Relaxed surfaces of Se (P3121)

Miller indices refer to the conventional cell with roughly a = 4.4 Å, c = 5.0 Å. A slab's termination, or an adsorbate's site, needn't be the most stable one. Unless it was free, the lattice is the bulk crystal's, which may come from another functional.

A (10-10) slab (Se12), relaxed in r2SCAN+rVV10:
12
Lattice="4.2995 0 0 0 5.0356 0 0 0 26.7698" pbc="T T F"
Se 1.694 0.025 6.958
Se 3.118 3.36 7.777
Se 1.652 1.68 8.654
Se 3.802 5.031 10.678
Se 0.977 3.353 11.523
Se 3.804 1.673 12.374
Se 1.654 0.006 14.396
Se 3.127 3.362 15.247
Se 1.653 1.683 16.092
Se 3.802 5.034 18.116
Se 0.969 3.354 18.993
Se 3.844 1.654 19.812

A (11-20) slab (Se21), relaxed in r2SCAN+rVV10 with the first 9 atoms held:
21
Lattice="5.0356 0 0 0 7.4469 0 0 0 28.2701" pbc="T T F"
Se 0 0.85 11.249
Se 3.357 6.597 11.249
Se 1.679 0 12.721
Se 3.357 2.874 13.399
Se 0 4.573 13.399
Se 1.679 3.723 14.871
Se 0 0.85 15.549
Se 3.357 6.597 15.549
Se 1.679 0 17.021
Se 0.012 0.805 7.001
Se 3.346 6.642 7.001
Se 1.679 0 8.503
Se 3.342 2.896 9.089
Se 0.015 4.551 9.089
Se 1.679 3.723 10.583
Se 3.35 2.874 17.676
Se 0.007 4.573 17.676
Se 1.679 3.723 19.128
Se 5.029 0.855 19.834
Se 3.363 6.591 19.834
Se 1.679 0 21.248

A (02-21) slab (Se54), relaxed in r2SCAN+rVV10 with the first 24 atoms held:
54
Lattice="8.5989 0 0 -2.1497 10.7374 0 0 0 29.6158" pbc="T T F"
Se 1.659 3.16 11.821
Se 5.959 3.16 11.821
Se 0.981 10.454 12.189
Se 5.281 10.454 12.189
Se -0.491 7.011 12.556
Se 3.809 7.011 12.556
Se -0.491 9.175 13.568
Se 3.809 9.175 13.568
Se 0.981 5.731 13.935
Se 5.281 5.731 13.935
Se 3.809 2.288 14.302
Se 8.108 2.288 14.302
Se -0.491 4.451 15.314
Se 3.809 4.451 15.314
Se 0.981 1.008 15.681
Se 5.281 1.008 15.681
Se 1.659 8.302 16.048
Se 5.959 8.302 16.048
Se 1.659 10.466 17.06
Se 5.959 10.466 17.06
Se -1.169 7.022 17.427
Se 3.131 7.022 17.427
Se 1.659 3.579 17.794
Se 5.959 3.579 17.794
Se 1.926 2.494 6.973
Se 1.977 10.314 7.056
Se 6.06 10.421 7.321
Se 3.854 1.757 8.027
Se -0.017 1.838 8.162
Se -1.103 9.077 8.635
Se 3.14 9.101 8.674
Se 1.735 5.667 8.983
Se 6.012 5.734 9.067
Se 1.633 7.804 10.009
Se 6.029 7.876 10.078
Se 3.144 4.403 10.404
Se 7.437 4.43 10.43
Se 1.643 0.994 10.842
Se 5.976 1.017 10.799
Se 1.676 5.723 18.814
Se 5.942 5.745 18.774
Se 3.137 2.308 19.188
Se 7.447 2.337 19.209
Se -0.514 9.644 19.596
Se 3.878 9.629 19.551
Se 1.724 1.047 20.603
Se 6.028 1.031 20.58
Se 0.995 8.36 20.942
Se 5.345 8.412 20.982
Se 4.276 4.912 21.445
Se -0.446 4.964 21.586
Se 3.913 7.064 22.298
Se 6.216 4.237 22.631
Se -0.17 7.145 22.557

A (01-11) slab (Se30), relaxed in r2SCAN+rVV10 with the first 16 atoms held:
30
Lattice="6.6214 0 0 2.7918 8.1331 0 0 0 28.8694" pbc="T T F"
Se 2.473 1.943 11.257
Se 3.869 6.009 11.257
Se 4.705 1.176 11.625
Se 6.101 5.243 11.625
Se 1.197 0.825 12.938
Se 2.593 4.891 12.938
Se 5.265 3.257 14.25
Se 6.661 7.324 14.25
Se 0.876 2.491 14.619
Se 2.272 6.557 14.619
Se 3.988 2.139 15.932
Se 5.384 6.206 15.932
Se 6.661 0.505 17.244
Se 8.057 4.572 17.244
Se 3.668 3.805 17.613
Se 5.063 7.872 17.613
Se 4.058 5.648 7.076
Se 7.338 4.534 8.009
Se 6.201 0.551 8.226
Se 3.039 3.968 8.303
Se 4.428 7.577 8.403
Se 6.351 3.589 9.906
Se 7.728 7.646 9.938
Se 8.266 7.447 18.943
Se 6.824 3.44 18.958
Se 2.827 1.363 20.427
Se 4.476 5.799 20.579
Se 5.12 0.903 20.655
Se 6.638 4.783 20.86
Se 4.688 7.777 21.765
